Relaxed structures: Im-3m W(110) on R3m InSe(0001)

8 cells of W(110) on 4 of InSe(0001), with [3-31] along [10-10]; the film is strained by +2.4% and −3.0% in the plane and +0.3% along its normal. The learned potential PET-MAD placed the film on the substrate, for up to three pairs of terminations. DFT then relaxed up to 6 Å on each side of the interface, with the rest of the substrate held and the rest of the film rigid, and the same atoms of each slab alone.

The interface (In24Se24W48), relaxed in r2SCAN+rVV10:
96
Lattice="0 6.9663 0 -8.044 0 0 0 0 50.4" pbc="T T F"
Se -8.039 0.006 7.275
Se -4.017 0.006 7.275
Se -6.028 3.489 7.275
Se -2.006 3.489 7.275
In -8.039 2.328 8.548
In -4.017 2.328 8.548
In -6.028 5.812 8.548
In -2.006 5.812 8.548
In -4.022 2.322 11.344
In 0 2.322 11.344
In -6.033 5.805 11.344
In -2.011 5.805 11.344
Se -4.022 0 12.614
Se 0 0 12.614
Se -6.033 3.483 12.614
Se -2.011 3.483 12.614
Se -4.022 2.322 15.718
Se 0 2.322 15.718
Se -6.033 5.805 15.718
Se -2.011 5.805 15.718
In -6.033 1.161 16.988
In -2.011 1.161 16.988
In -4.022 4.644 16.988
In 0 4.644 16.988
In -6.033 1.161 19.776
In -2.011 1.161 19.776
In -4.022 4.644 19.776
In 0 4.644 19.776
Se -4.022 2.322 21.046
Se 0 2.322 21.046
Se -6.033 5.805 21.046
Se -2.011 5.805 21.046
Se -6.033 1.161 24.151
Se -2.011 1.161 24.151
Se -4.022 4.644 24.151
Se 0 4.644 24.151
In -2 3.441 25.413
In -4.058 0.024 25.472
In -6.041 3.451 25.463
In -0.012 6.948 25.516
In -3.974 3.922 27.497
In -2.27 0.235 27.719
In -7.851 2.092 27.811
In -3.989 5.83 29.705
Se -7.152 0.121 30.026
Se -3.388 1.93 30.098
Se -6.26 3.64 30.204
Se -1.312 4.414 30.232
W -5.781 5.792 31.976
W -0.704 6.652 32.035
W -6.772 1.502 32.104
W -1.769 2.332 32.091
W -4.697 3.162 32.09
W -3.761 0.504 32.156
W -7.783 3.997 32.177
W -2.743 4.95 32.229
W -2.238 0.138 34.33
W -5.264 0.996 34.304
W -0.225 1.864 34.312
W -3.227 2.729 34.343
W -7.279 6.234 34.268
W -6.25 3.624 34.358
W -1.25 4.491 34.379
W -4.286 5.345 34.356
W -3.751 0.567 36.567
W -6.772 1.427 36.559
W -1.742 2.302 36.57
W -4.76 3.167 36.574
W -7.771 4.052 36.567
W -2.75 4.923 36.576
W -5.769 5.799 36.566
W -0.738 6.668 36.566
W -2.246 0.131 38.811
W -5.263 1.002 38.811
W -0.235 1.872 38.811
W -3.252 2.743 38.811
W -6.268 3.614 38.811
W -1.241 4.485 38.811
W -4.257 5.355 38.811
W -7.274 6.226 38.811
W -3.752 0.564 41.044
W -6.769 1.435 41.044
W -1.742 2.306 41.044
W -4.758 3.177 41.044
W -7.774 4.048 41.044
W -2.747 4.918 41.044
W -5.763 5.789 41.044
W -0.736 6.66 41.044
W -2.24 0.125 43.199
W -5.256 0.995 43.199
W -0.229 1.866 43.199
W -3.245 2.737 43.199
W -6.262 3.608 43.199
W -1.234 4.479 43.199
W -4.251 5.349 43.199
W -7.267 6.22 43.199

The strained slab of Im-3m W(110) alone (W48), relaxed in r2SCAN+rVV10:
48
Lattice="0 6.9663 0 -8.044 0 0 0 0 25.6" pbc="T T F"
W -3.764 0.535 7.261
W -6.78 1.406 7.261
W -1.753 2.276 7.261
W -4.769 3.147 7.261
W -7.786 4.018 7.261
W -2.759 4.889 7.261
W -5.775 5.76 7.261
W -0.748 6.63 7.261
W -2.258 0.1 9.432
W -5.274 0.971 9.432
W -0.247 1.842 9.432
W -3.263 2.712 9.432
W -6.28 3.583 9.432
W -1.252 4.454 9.432
W -4.269 5.325 9.432
W -7.285 6.196 9.432
W -3.767 0.536 11.682
W -6.783 1.407 11.682
W -1.756 2.278 11.682
W -4.772 3.149 11.682
W -7.788 4.019 11.682
W -2.761 4.89 11.683
W -5.778 5.761 11.682
W -0.75 6.632 11.682
W -2.259 0.101 13.923
W -5.275 0.972 13.923
W -0.248 1.843 13.923
W -3.264 2.714 13.923
W -6.281 3.584 13.923
W -1.253 4.455 13.923
W -4.269 5.326 13.923
W -7.286 6.197 13.923
W -3.765 0.535 16.156
W -6.781 1.406 16.156
W -1.754 2.276 16.156
W -4.77 3.147 16.156
W -7.787 4.018 16.156
W -2.759 4.889 16.156
W -5.776 5.76 16.156
W -0.748 6.63 16.156
W -2.252 0.095 18.311
W -5.269 0.966 18.311
W -0.241 1.837 18.311
W -3.258 2.707 18.311
W -6.274 3.578 18.311
W -1.247 4.449 18.311
W -4.263 5.32 18.311
W -7.28 6.191 18.311
